Relaxed structures from a DFT study of the reaction Zn (adatom) + Al (top layer) → Zn (top layer) + Al (adatom) (incorporation of an adatom) on clean AlN(10-10)

They can include metastable forms and reference structures, such as a clean host or a free molecule. Learned potentials proposed many of the starting structures, and made any amorphous part.

A slab (Al48H16N48Zn), relaxed in r2SCAN+rVV10 with the first 48 atoms held:
113
Lattice="12.4152 0 0 0 9.9456 0 0 0 22.5" pbc="T T F"
H 0 4.48 6
H 3.104 4.48 6
H 6.208 4.48 6
H 9.311 4.48 6
H 0 9.453 6
H 3.104 9.453 6
H 6.208 9.453 6
H 9.311 9.453 6
H 0 2.213 6.542
H 3.104 2.213 6.542
H 6.208 2.213 6.542
H 9.311 2.213 6.542
H 0 7.186 6.542
H 3.104 7.186 6.542
H 6.208 7.186 6.542
H 9.311 7.186 6.542
Al 0 0 7.501
Al 3.104 0 7.501
Al 6.208 0 7.501
Al 9.311 0 7.501
N 0 1.898 7.501
N 3.104 1.898 7.501
N 6.208 1.898 7.501
N 9.311 1.898 7.501
Al 0 4.973 7.501
Al 3.104 4.973 7.501
Al 6.208 4.973 7.501
Al 9.311 4.973 7.501
N 0 6.871 7.501
N 3.104 6.871 7.501
N 6.208 6.871 7.501
N 9.311 6.871 7.501
Al 1.552 2.486 8.397
Al 4.656 2.486 8.397
Al 7.76 2.486 8.397
Al 10.863 2.486 8.397
N 1.552 4.385 8.397
N 4.656 4.385 8.397
N 7.76 4.385 8.397
N 10.863 4.385 8.397
Al 1.552 7.459 8.397
Al 4.656 7.459 8.397
Al 7.76 7.459 8.397
Al 10.863 7.459 8.397
N 1.552 9.357 8.397
N 4.656 9.357 8.397
N 7.76 9.357 8.397
N 10.863 9.357 8.397
N 1.552 1.875 10.182
N 4.665 1.877 10.183
N 7.76 1.875 10.173
N 10.855 1.877 10.183
Al 1.552 4.935 10.197
Al 4.655 4.933 10.195
Al 7.759 4.935 10.194
Al 10.864 4.933 10.195
N 1.552 6.848 10.178
N 4.653 6.848 10.175
N 7.76 6.847 10.175
N 10.866 6.848 10.175
Al 1.552 9.912 10.2
Al 4.657 9.916 10.196
Al 7.76 9.92 10.188
Al 10.862 9.916 10.196
Al 6.206 7.446 11.036
Al 9.314 7.446 11.036
Al 0.001 7.454 11.044
Al 3.103 7.454 11.044
Al 3.109 2.48 11.051
Al 6.226 2.487 11.069
Al 9.293 2.487 11.07
Al 12.41 2.48 11.051
N 0 4.365 11.086
N 3.103 4.365 11.086
N 6.207 4.371 11.08
N 9.312 4.371 11.08
N 3.108 9.339 11.094
N 6.218 9.333 11.092
N 9.302 9.333 11.092
N 12.411 9.339 11.094
N 3.108 1.851 12.891
N 6.229 1.859 12.884
N 9.29 1.859 12.884
N 12.411 1.851 12.891
Al 6.212 4.912 12.947
Al 9.307 4.913 12.947
N 0.001 6.824 12.878
N 3.103 6.824 12.878
N 6.198 6.826 12.866
N 9.321 6.826 12.866
Al 6.19 9.91 12.926
Al 9.329 9.91 12.926
Al 3.106 4.919 12.957
Al 12.413 4.919 12.957
Al -0.001 9.899 12.968
Al 3.104 9.899 12.968
Al 1.552 2.593 13.529
Al 4.673 2.587 13.533
Al 10.846 2.587 13.532
Al 7.76 7.496 13.517
Al 1.552 7.56 13.525
Al 4.652 7.56 13.519
Al 10.867 7.56 13.519
N 1.552 4.343 13.725
N 4.658 4.34 13.719
N 10.861 4.34 13.719
N 7.76 4.383 13.723
N 1.552 9.309 13.733
N 4.667 9.311 13.735
N 10.852 9.311 13.735
Al 7.76 2.594 13.773
N 7.76 9.272 13.78
Zn 7.76 0.643 15.37

A slab (Al48H16N48Zn), relaxed in r2SCAN+rVV10 with the first 48 atoms held:
113
Lattice="12.4152 0 0 0 9.9456 0 0 0 22.5" pbc="T T F"
H 0 4.48 6
H 3.104 4.48 6
H 6.208 4.48 6
H 9.311 4.48 6
H 0 9.453 6
H 3.104 9.453 6
H 6.208 9.453 6
H 9.311 9.453 6
H 0 2.213 6.542
H 3.104 2.213 6.542
H 6.208 2.213 6.542
H 9.311 2.213 6.542
H 0 7.186 6.542
H 3.104 7.186 6.542
H 6.208 7.186 6.542
H 9.311 7.186 6.542
Al 0 0 7.501
Al 3.104 0 7.501
Al 6.208 0 7.501
Al 9.311 0 7.501
N 0 1.898 7.501
N 3.104 1.898 7.501
N 6.208 1.898 7.501
N 9.311 1.898 7.501
Al 0 4.973 7.501
Al 3.104 4.973 7.501
Al 6.208 4.973 7.501
Al 9.311 4.973 7.501
N 0 6.871 7.501
N 3.104 6.871 7.501
N 6.208 6.871 7.501
N 9.311 6.871 7.501
Al 1.552 2.486 8.397
Al 4.656 2.486 8.397
Al 7.76 2.486 8.397
Al 10.863 2.486 8.397
N 1.552 4.385 8.397
N 4.656 4.385 8.397
N 7.76 4.385 8.397
N 10.863 4.385 8.397
Al 1.552 7.459 8.397
Al 4.656 7.459 8.397
Al 7.76 7.459 8.397
Al 10.863 7.459 8.397
N 1.552 9.357 8.397
N 4.656 9.357 8.397
N 7.76 9.357 8.397
N 10.863 9.357 8.397
N 1.556 1.879 10.186
N 4.652 1.875 10.171
N 7.763 1.875 10.171
N 10.859 1.879 10.186
Al 1.554 4.934 10.202
Al 4.65 4.939 10.189
Al 7.765 4.939 10.189
Al 10.861 4.934 10.202
N 1.552 6.846 10.18
N 4.652 6.847 10.176
N 7.763 6.847 10.176
N 10.863 6.846 10.18
Al 1.552 9.913 10.198
Al 4.654 9.913 10.194
Al 7.761 9.913 10.194
Al 10.863 9.913 10.198
Al 6.208 2.479 11.034
Al 0 7.453 11.048
Al 3.103 7.456 11.047
Al 6.208 7.459 11.032
Al 9.313 7.456 11.047
Al 0 2.481 11.053
Al 3.115 2.479 11.063
Al 9.3 2.479 11.063
N 0 4.365 11.095
N 3.111 4.364 11.1
N 6.208 4.367 11.065
N 9.304 4.364 11.1
N 0 9.339 11.089
N 3.104 9.341 11.09
N 6.208 9.334 11.074
N 9.312 9.341 11.089
N 6.208 1.846 12.82
N 0 1.853 12.891
N 3.12 1.86 12.906
N 9.296 1.86 12.906
Al 6.208 4.931 12.889
N 0 6.822 12.885
N 3.108 6.818 12.886
N 6.208 6.825 12.865
N 9.307 6.818 12.886
Al 6.208 9.903 12.939
Al 0 4.921 12.968
Al 3.114 4.916 12.969
Al 9.301 4.916 12.97
Al 0 9.896 12.961
Al 3.104 9.903 12.962
Al 9.311 9.903 12.962
Al 1.557 2.589 13.537
Al 10.859 2.589 13.537
Al 1.554 7.562 13.527
Al 4.659 7.573 13.512
Al 7.757 7.574 13.512
Al 10.861 7.562 13.527
Al 4.692 2.54 13.612
Al 7.724 2.54 13.61
N 1.558 4.34 13.737
N 4.691 4.339 13.737
N 7.724 4.338 13.738
N 10.857 4.34 13.737
N 1.553 9.311 13.726
N 4.66 9.318 13.716
N 7.755 9.318 13.716
N 10.862 9.311 13.726
Zn 6.201 3.511 15.574

A slab (Al48H16N48Zn), relaxed in r2SCAN+rVV10 with the first 48 atoms held:
113
Lattice="12.4152 0 0 0 9.9456 0 0 0 22.5" pbc="T T F"
H 0 4.48 6
H 3.104 4.48 6
H 6.208 4.48 6
H 9.311 4.48 6
H 0 9.453 6
H 3.104 9.453 6
H 6.208 9.453 6
H 9.311 9.453 6
H 0 2.213 6.542
H 3.104 2.213 6.542
H 6.208 2.213 6.542
H 9.311 2.213 6.542
H 0 7.186 6.542
H 3.104 7.186 6.542
H 6.208 7.186 6.542
H 9.311 7.186 6.542
Al 0 0 7.501
Al 3.104 0 7.501
Al 6.208 0 7.501
Al 9.311 0 7.501
N 0 1.898 7.501
N 3.104 1.898 7.501
N 6.208 1.898 7.501
N 9.311 1.898 7.501
Al 0 4.973 7.501
Al 3.104 4.973 7.501
Al 6.208 4.973 7.501
Al 9.311 4.973 7.501
N 0 6.871 7.501
N 3.104 6.871 7.501
N 6.208 6.871 7.501
N 9.311 6.871 7.501
Al 1.552 2.486 8.397
Al 4.656 2.486 8.397
Al 7.76 2.486 8.397
Al 10.863 2.486 8.397
N 1.552 4.385 8.397
N 4.656 4.385 8.397
N 7.76 4.385 8.397
N 10.863 4.385 8.397
Al 1.552 7.459 8.397
Al 4.656 7.459 8.397
Al 7.76 7.459 8.397
Al 10.863 7.459 8.397
N 1.552 9.357 8.397
N 4.656 9.357 8.397
N 7.76 9.357 8.397
N 10.863 9.357 8.397
N 1.553 1.877 10.179
N 4.656 1.875 10.175
N 7.758 1.877 10.179
N 10.863 1.877 10.181
Al 1.551 4.936 10.196
Al 4.656 4.939 10.193
Al 7.76 4.936 10.196
Al 10.863 4.936 10.199
N 1.551 6.847 10.178
N 4.656 6.848 10.178
N 7.76 6.846 10.178
N 10.863 6.847 10.179
Al 1.551 9.913 10.196
Al 4.656 9.912 10.195
Al 7.76 9.913 10.196
Al 10.863 9.911 10.197
Al 0 7.454 11.047
Al 3.102 7.457 11.042
Al 6.209 7.457 11.042
Al 9.312 7.454 11.047
Al 0.002 2.481 11.05
Al 3.109 2.479 11.051
Al 6.202 2.479 11.051
Al 9.309 2.481 11.05
N 0.002 4.366 11.092
N 3.107 4.365 11.087
N 6.204 4.365 11.087
N 9.31 4.366 11.092
N 0 9.339 11.088
N 3.103 9.339 11.084
N 6.209 9.339 11.084
N 9.311 9.339 11.088
N 0.003 1.854 12.887
N 3.106 1.856 12.874
N 6.205 1.856 12.874
N 9.309 1.854 12.887
Al 3.1 4.924 12.94
Al 6.211 4.924 12.94
N 0.001 6.822 12.883
N 3.104 6.823 12.878
N 6.207 6.823 12.878
N 9.31 6.822 12.883
Al 0.002 4.922 12.965
Al 9.309 4.922 12.965
Al 0 9.898 12.96
Al 3.101 9.902 12.954
Al 6.211 9.902 12.954
Al 9.312 9.898 12.96
Al 1.56 2.586 13.538
Al 7.752 2.586 13.537
Al 10.863 2.591 13.53
Al 1.552 7.567 13.523
Al 4.656 7.576 13.509
Al 7.759 7.566 13.523
Al 10.863 7.564 13.526
Al 4.655 2.527 13.616
N 1.561 4.34 13.733
N 7.75 4.34 13.733
N 10.863 4.341 13.732
N 4.656 4.351 13.744
N 1.553 9.314 13.724
N 4.656 9.32 13.713
N 7.759 9.314 13.724
N 10.863 9.313 13.726
Zn 4.641 3.607 15.884

A slab (Al48H16N48Zn), relaxed in r2SCAN+rVV10 with the first 48 atoms held:
113
Lattice="12.4152 0 0 0 9.9456 0 0 0 22.5" pbc="T T F"
H 0 4.48 6
H 3.104 4.48 6
H 6.208 4.48 6
H 9.311 4.48 6
H 0 9.453 6
H 3.104 9.453 6
H 6.208 9.453 6
H 9.311 9.453 6
H 0 2.213 6.542
H 3.104 2.213 6.542
H 6.208 2.213 6.542
H 9.311 2.213 6.542
H 0 7.186 6.542
H 3.104 7.186 6.542
H 6.208 7.186 6.542
H 9.311 7.186 6.542
Al 0 0 7.501
Al 3.104 0 7.501
Al 6.208 0 7.501
Al 9.311 0 7.501
N 0 1.898 7.501
N 3.104 1.898 7.501
N 6.208 1.898 7.501
N 9.311 1.898 7.501
Al 0 4.973 7.501
Al 3.104 4.973 7.501
Al 6.208 4.973 7.501
Al 9.311 4.973 7.501
N 0 6.871 7.501
N 3.104 6.871 7.501
N 6.208 6.871 7.501
N 9.311 6.871 7.501
Al 1.552 2.486 8.397
Al 4.656 2.486 8.397
Al 7.76 2.486 8.397
Al 10.863 2.486 8.397
N 1.552 4.385 8.397
N 4.656 4.385 8.397
N 7.76 4.385 8.397
N 10.863 4.385 8.397
Al 1.552 7.459 8.397
Al 4.656 7.459 8.397
Al 7.76 7.459 8.397
Al 10.863 7.459 8.397
N 1.552 9.357 8.397
N 4.656 9.357 8.397
N 7.76 9.357 8.397
N 10.863 9.357 8.397
N 1.547 1.88 10.169
N 4.656 1.877 10.174
N 7.764 1.88 10.169
N 10.863 1.878 10.178
Al 1.553 4.935 10.197
Al 4.656 4.939 10.189
Al 7.759 4.935 10.198
Al 10.863 4.936 10.202
N 1.554 6.844 10.179
N 4.656 6.845 10.176
N 7.757 6.844 10.179
N 10.863 6.847 10.18
Al 1.552 9.916 10.195
Al 4.656 9.915 10.196
Al 7.76 9.916 10.195
Al 10.863 9.912 10.198
Al 0.001 2.477 11.049
Al 9.311 2.478 11.049
Al 0.002 7.457 11.047
Al 3.107 7.467 11.041
Al 6.204 7.467 11.041
Al 9.31 7.458 11.046
Al 3.104 2.461 11.061
Al 6.208 2.461 11.061
N 0.005 4.365 11.1
N 3.117 4.36 11.101
N 6.194 4.36 11.102
N 9.307 4.365 11.1
N 0.001 9.342 11.09
N 3.102 9.34 11.079
N 6.21 9.34 11.079
N 9.311 9.342 11.09
N 3.02 1.84 12.841
N 6.291 1.84 12.841
N 9.325 1.861 12.887
N 12.402 1.861 12.887
Al 3.069 4.938 12.915
Al 6.242 4.938 12.916
N 0 6.825 12.882
N 3.106 6.83 12.871
N 6.205 6.83 12.871
N 9.311 6.825 12.882
Al 9.313 4.931 12.972
Al 12.414 4.932 12.972
Al 0.001 9.902 12.965
Al 3.094 9.917 12.957
Al 6.218 9.917 12.957
Al 9.31 9.903 12.966
Al 1.539 2.597 13.526
Al 7.773 2.597 13.526
Al 10.863 2.602 13.533
Al 1.553 7.569 13.523
Al 7.759 7.569 13.523
Al 10.863 7.569 13.526
Zn 4.656 2.523 13.579
Al 4.656 7.584 13.56
N 10.863 4.351 13.746
N 1.549 9.31 13.734
N 4.656 9.334 13.703
N 7.763 9.311 13.734
N 10.863 9.316 13.73
N 1.562 4.355 13.757
N 7.749 4.355 13.757
N 4.655 4.473 13.857
Al 4.649 5.185 15.504

A slab (Al48H16N48Zn), relaxed in r2SCAN+rVV10 with the first 48 atoms held:
113
Lattice="12.4152 0 0 0 9.9456 0 0 0 22.5" pbc="T T F"
H 0 4.48 6
H 3.104 4.48 6
H 6.208 4.48 6
H 9.311 4.48 6
H 0 9.453 6
H 3.104 9.453 6
H 6.208 9.453 6
H 9.311 9.453 6
H 0 2.213 6.542
H 3.104 2.213 6.542
H 6.208 2.213 6.542
H 9.311 2.213 6.542
H 0 7.186 6.542
H 3.104 7.186 6.542
H 6.208 7.186 6.542
H 9.311 7.186 6.542
Al 0 0 7.501
Al 3.104 0 7.501
Al 6.208 0 7.501
Al 9.311 0 7.501
N 0 1.898 7.501
N 3.104 1.898 7.501
N 6.208 1.898 7.501
N 9.311 1.898 7.501
Al 0 4.973 7.501
Al 3.104 4.973 7.501
Al 6.208 4.973 7.501
Al 9.311 4.973 7.501
N 0 6.871 7.501
N 3.104 6.871 7.501
N 6.208 6.871 7.501
N 9.311 6.871 7.501
Al 1.552 2.486 8.397
Al 4.656 2.486 8.397
Al 7.76 2.486 8.397
Al 10.863 2.486 8.397
N 1.552 4.385 8.397
N 4.656 4.385 8.397
N 7.76 4.385 8.397
N 10.863 4.385 8.397
Al 1.552 7.459 8.397
Al 4.656 7.459 8.397
Al 7.76 7.459 8.397
Al 10.863 7.459 8.397
N 1.552 9.357 8.397
N 4.656 9.357 8.397
N 7.76 9.357 8.397
N 10.863 9.357 8.397
N 1.552 1.884 10.178
N 4.648 1.876 10.168
N 7.769 1.88 10.164
N 10.859 1.883 10.187
Al 1.562 4.927 10.219
Al 4.64 4.938 10.18
Al 7.769 4.941 10.177
Al 10.861 4.932 10.213
N 1.552 6.839 10.181
N 4.654 6.844 10.174
N 7.765 6.846 10.173
N 10.861 6.845 10.185
Al 1.555 9.917 10.199
Al 4.647 9.917 10.193
Al 7.762 9.921 10.191
Al 10.865 9.914 10.199
Al 6.203 2.452 11.041
N 6.205 4.352 11.037
Al 3.102 7.455 11.049
Al 6.209 7.486 11.009
Al 9.312 7.458 11.05
Al 0.003 2.477 11.059
Al 3.112 2.468 11.083
Al 9.303 2.478 11.059
N 0 4.363 11.109
N 3.132 4.365 11.14
N 9.288 4.368 11.127
Al 0.003 7.455 11.052
N 0 9.342 11.09
N 3.102 9.333 11.085
N 6.209 9.347 11.062
N 9.31 9.344 11.093
N 6.273 1.827 12.797
Al 6.208 4.983 12.772
N 6.228 6.854 12.825
N 3.041 1.839 12.863
N 9.311 1.881 12.909
N 12.403 1.862 12.9
N 3.11 6.817 12.884
N 9.296 6.817 12.899
N 12.411 6.821 12.889
Al 6.204 9.916 12.939
Al 0.003 4.925 12.985
Al 3.139 4.926 13.02
Al 9.282 4.925 12.998
Al 0.004 9.9 12.969
Al 3.1 9.911 12.968
Al 9.314 9.914 12.964
Al 1.551 2.594 13.544
Al 10.865 2.604 13.548
Al 1.556 7.556 13.532
Al 4.664 7.564 13.511
Al 7.757 7.606 13.508
Al 10.86 7.564 13.533
Al 7.728 2.526 13.573
Zn 4.663 2.518 13.658
N 1.549 9.301 13.732
N 4.662 9.306 13.703
N 7.758 9.342 13.727
N 10.859 9.313 13.723
N 7.638 4.348 13.807
N 1.568 4.35 13.761
N 10.842 4.355 13.756
N 4.785 4.521 13.883
Al 6.107 4.166 15.232

A slab (Al48H16N48Zn), relaxed in r2SCAN+rVV10 with the first 48 atoms held:
113
Lattice="12.4152 0 0 0 9.9456 0 0 0 22.5" pbc="T T F"
H 0 4.48 6
H 3.104 4.48 6
H 6.208 4.48 6
H 9.311 4.48 6
H 0 9.453 6
H 3.104 9.453 6
H 6.208 9.453 6
H 9.311 9.453 6
H 0 2.213 6.542
H 3.104 2.213 6.542
H 6.208 2.213 6.542
H 9.311 2.213 6.542
H 0 7.186 6.542
H 3.104 7.186 6.542
H 6.208 7.186 6.542
H 9.311 7.186 6.542
Al 0 0 7.501
Al 3.104 0 7.501
Al 6.208 0 7.501
Al 9.311 0 7.501
N 0 1.898 7.501
N 3.104 1.898 7.501
N 6.208 1.898 7.501
N 9.311 1.898 7.501
Al 0 4.973 7.501
Al 3.104 4.973 7.501
Al 6.208 4.973 7.501
Al 9.311 4.973 7.501
N 0 6.871 7.501
N 3.104 6.871 7.501
N 6.208 6.871 7.501
N 9.311 6.871 7.501
Al 1.552 2.486 8.397
Al 4.656 2.486 8.397
Al 7.76 2.486 8.397
Al 10.863 2.486 8.397
N 1.552 4.385 8.397
N 4.656 4.385 8.397
N 7.76 4.385 8.397
N 10.863 4.385 8.397
Al 1.552 7.459 8.397
Al 4.656 7.459 8.397
Al 7.76 7.459 8.397
Al 10.863 7.459 8.397
N 1.552 9.357 8.397
N 4.656 9.357 8.397
N 7.76 9.357 8.397
N 10.863 9.357 8.397
N 1.556 1.875 10.186
N 4.652 1.875 10.171
N 7.763 1.878 10.175
N 10.86 1.872 10.187
Al 1.556 4.934 10.197
Al 4.648 4.935 10.194
Al 7.763 4.936 10.186
Al 10.866 4.939 10.197
N 4.649 6.847 10.166
N 7.772 6.846 10.156
N 1.555 6.853 10.177
N 10.86 6.854 10.185
Al 1.56 9.914 10.218
Al 4.637 9.927 10.176
Al 7.768 9.926 10.179
Al 10.859 9.906 10.216
Al 6.211 7.463 10.998
N 6.203 9.347 11.036
Al 0.005 2.48 11.058
Al 3.117 2.451 11.099
Al 6.195 2.473 11.055
Al 9.308 2.478 11.056
N 3.105 4.348 11.093
N 6.208 4.348 11.06
N 0 4.369 11.091
N 9.313 4.367 11.091
Al 0.004 7.45 11.052
Al 3.111 7.477 11.054
Al 9.303 7.45 11.053
N -0.001 9.336 11.112
N 9.282 9.338 11.133
N 3.129 9.355 11.131
N 6.295 6.826 12.731
N 3.045 6.867 12.838
Al 6.159 9.934 12.803
N 3.118 1.831 12.919
N 9.295 1.841 12.911
N 6.221 1.86 12.863
N 12.409 1.853 12.896
Al 3.035 4.974 12.913
Al 6.273 4.959 12.868
N 9.319 6.841 12.897
N 12.41 6.831 12.893
Al 0 4.92 12.967
Al 9.325 4.929 12.957
Al -0.001 9.907 12.99
Al 3.166 9.873 13.046
Al 9.268 9.895 13.008
Al 1.573 2.568 13.54
Al 7.739 2.615 13.512
Al 10.859 2.588 13.54
Al 1.54 7.592 13.532
Al 10.869 7.573 13.54
Zn 4.653 2.87 13.627
Al 7.747 7.468 13.581
N 1.547 4.325 13.729
N 10.862 4.339 13.732
N 7.767 4.362 13.716
Al 4.702 7.011 13.655
N 4.667 4.844 13.75
N 4.771 9.131 13.829
N 1.563 9.336 13.773
N 7.623 9.297 13.83
N 10.836 9.322 13.757
Al 6.111 8.862 15.137

A slab (Al48H16N48Zn), relaxed in r2SCAN+rVV10 with the first 48 atoms held:
113
Lattice="12.4152 0 0 0 9.9456 0 0 0 22.5" pbc="T T F"
H 0 4.48 6
H 3.104 4.48 6
H 6.208 4.48 6
H 9.311 4.48 6
H 0 9.453 6
H 3.104 9.453 6
H 6.208 9.453 6
H 9.311 9.453 6
H 0 2.213 6.542
H 3.104 2.213 6.542
H 6.208 2.213 6.542
H 9.311 2.213 6.542
H 0 7.186 6.542
H 3.104 7.186 6.542
H 6.208 7.186 6.542
H 9.311 7.186 6.542
Al 0 0 7.501
Al 3.104 0 7.501
Al 6.208 0 7.501
Al 9.311 0 7.501
N 0 1.898 7.501
N 3.104 1.898 7.501
N 6.208 1.898 7.501
N 9.311 1.898 7.501
Al 0 4.973 7.501
Al 3.104 4.973 7.501
Al 6.208 4.973 7.501
Al 9.311 4.973 7.501
N 0 6.871 7.501
N 3.104 6.871 7.501
N 6.208 6.871 7.501
N 9.311 6.871 7.501
Al 1.552 2.486 8.397
Al 4.656 2.486 8.397
Al 7.76 2.486 8.397
Al 10.863 2.486 8.397
N 1.552 4.385 8.397
N 4.656 4.385 8.397
N 7.76 4.385 8.397
N 10.863 4.385 8.397
Al 1.552 7.459 8.397
Al 4.656 7.459 8.397
Al 7.76 7.459 8.397
Al 10.863 7.459 8.397
N 1.552 9.357 8.397
N 4.656 9.357 8.397
N 7.76 9.357 8.397
N 10.863 9.357 8.397
N 1.548 1.877 10.175
N 4.659 1.875 10.171
N 7.756 1.875 10.186
N 10.866 1.872 10.187
Al 1.548 4.936 10.186
Al 4.663 4.935 10.194
Al 7.755 4.934 10.196
Al 10.86 4.939 10.197
N 1.54 6.846 10.156
N 4.663 6.847 10.166
N 7.756 6.853 10.177
N 10.867 6.854 10.185
Al 1.544 9.925 10.179
Al 4.674 9.927 10.176
Al 7.752 9.914 10.218
Al 10.868 9.906 10.216
Al 3.1 7.463 10.999
N 3.109 9.347 11.036
Al 0.003 2.478 11.056
Al 3.116 2.473 11.054
Al 6.195 2.45 11.099
Al 9.306 2.48 11.058
N 3.104 4.347 11.059
N 6.206 4.348 11.092
N -0.001 4.367 11.091
N 9.311 4.369 11.091
Al 0.009 7.45 11.054
Al 6.2 7.477 11.054
Al 9.307 7.45 11.052
N 0.029 9.338 11.133
N 9.312 9.336 11.111
N 6.183 9.355 11.131
N 3.016 6.825 12.73
N 6.267 6.866 12.839
Al 3.153 9.934 12.803
N 0.016 1.84 12.911
N 6.193 1.831 12.919
N 3.091 1.86 12.862
N 9.318 1.853 12.896
Al 3.038 4.958 12.867
Al 6.276 4.974 12.913
N 9.317 6.831 12.894
N 12.408 6.841 12.898
Al 9.311 4.92 12.967
Al 12.402 4.929 12.957
Al 0.044 9.894 13.009
Al 6.145 9.873 13.046
Al 9.312 9.907 12.989
Al 1.572 2.614 13.512
Al 7.739 2.567 13.54
Al 10.868 2.588 13.539
Al 7.771 7.592 13.533
Al 10.858 7.572 13.541
Zn 4.658 2.87 13.628
Al 1.565 7.466 13.584
N 7.764 4.324 13.728
N 10.865 4.338 13.731
N 1.545 4.361 13.716
N 4.644 4.844 13.749
Al 4.609 7.005 13.656
N 4.54 9.133 13.829
N 1.69 9.296 13.832
N 7.749 9.336 13.772
N 10.891 9.322 13.756
Al 3.202 8.861 15.133

A slab (Al48H16N48Zn), relaxed in r2SCAN+rVV10 with the first 48 atoms held:
113
Lattice="12.4152 0 0 0 9.9456 0 0 0 22.5" pbc="T T F"
H 0 4.48 6
H 3.104 4.48 6
H 6.208 4.48 6
H 9.311 4.48 6
H 0 9.453 6
H 3.104 9.453 6
H 6.208 9.453 6
H 9.311 9.453 6
H 0 2.213 6.542
H 3.104 2.213 6.542
H 6.208 2.213 6.542
H 9.311 2.213 6.542
H 0 7.186 6.542
H 3.104 7.186 6.542
H 6.208 7.186 6.542
H 9.311 7.186 6.542
Al 0 0 7.501
Al 3.104 0 7.501
Al 6.208 0 7.501
Al 9.311 0 7.501
N 0 1.898 7.501
N 3.104 1.898 7.501
N 6.208 1.898 7.501
N 9.311 1.898 7.501
Al 0 4.973 7.501
Al 3.104 4.973 7.501
Al 6.208 4.973 7.501
Al 9.311 4.973 7.501
N 0 6.871 7.501
N 3.104 6.871 7.501
N 6.208 6.871 7.501
N 9.311 6.871 7.501
Al 1.552 2.486 8.397
Al 4.656 2.486 8.397
Al 7.76 2.486 8.397
Al 10.863 2.486 8.397
N 1.552 4.385 8.397
N 4.656 4.385 8.397
N 7.76 4.385 8.397
N 10.863 4.385 8.397
Al 1.552 7.459 8.397
Al 4.656 7.459 8.397
Al 7.76 7.459 8.397
Al 10.863 7.459 8.397
N 1.552 9.357 8.397
N 4.656 9.357 8.397
N 7.76 9.357 8.397
N 10.863 9.357 8.397
N 1.556 1.878 10.183
N 4.656 1.876 10.174
N 7.755 1.878 10.183
N 10.863 1.876 10.182
Al 1.552 4.932 10.193
Al 4.656 4.93 10.199
Al 7.759 4.932 10.193
Al 10.863 4.937 10.197
N 1.547 6.847 10.164
N 4.656 6.846 10.175
N 7.764 6.847 10.164
N 10.863 6.849 10.175
Al 1.551 9.921 10.198
Al 4.656 9.928 10.185
Al 7.76 9.921 10.198
Al 10.863 9.911 10.203
Al -0.001 7.451 11.041
Al 3.097 7.47 11.022
Al 6.214 7.47 11.022
Al 9.312 7.451 11.041
Al 0.004 2.483 11.053
Al 3.119 2.458 11.089
Al 6.192 2.458 11.089
Al 9.307 2.482 11.053
N 3.105 4.349 11.088
N 6.206 4.349 11.088
N 0 4.369 11.089
N 9.311 4.369 11.09
N 0.006 9.338 11.1
N 6.193 9.35 11.095
N 9.305 9.338 11.1
N 3.118 9.35 11.095
N 3.008 6.858 12.796
N 6.303 6.857 12.796
N 3.112 1.832 12.907
N 6.199 1.832 12.907
N 9.314 1.858 12.89
N 12.413 1.857 12.89
Al 3.028 4.972 12.905
Al 6.283 4.972 12.904
N 9.325 6.827 12.877
N 12.402 6.827 12.878
Al 3.104 9.877 12.943
Al 6.207 9.877 12.943
Al 9.316 4.922 12.963
Al 12.411 4.922 12.964
Al 0 9.913 12.975
Al 9.312 9.913 12.974
Al 1.57 2.574 13.534
Al 7.741 2.574 13.534
Al 10.863 2.598 13.534
Al 1.521 7.589 13.509
Al 7.791 7.589 13.509
Al 10.863 7.572 13.526
Al 4.656 7.059 13.573
Zn 4.656 2.877 13.652
N 1.544 4.329 13.729
N 7.767 4.329 13.729
N 10.863 4.346 13.737
N 10.863 9.32 13.74
N 4.656 4.871 13.756
N 4.656 9.07 13.83
N 1.56 9.333 13.763
N 7.751 9.333 13.762
Al 4.657 9.72 15.539
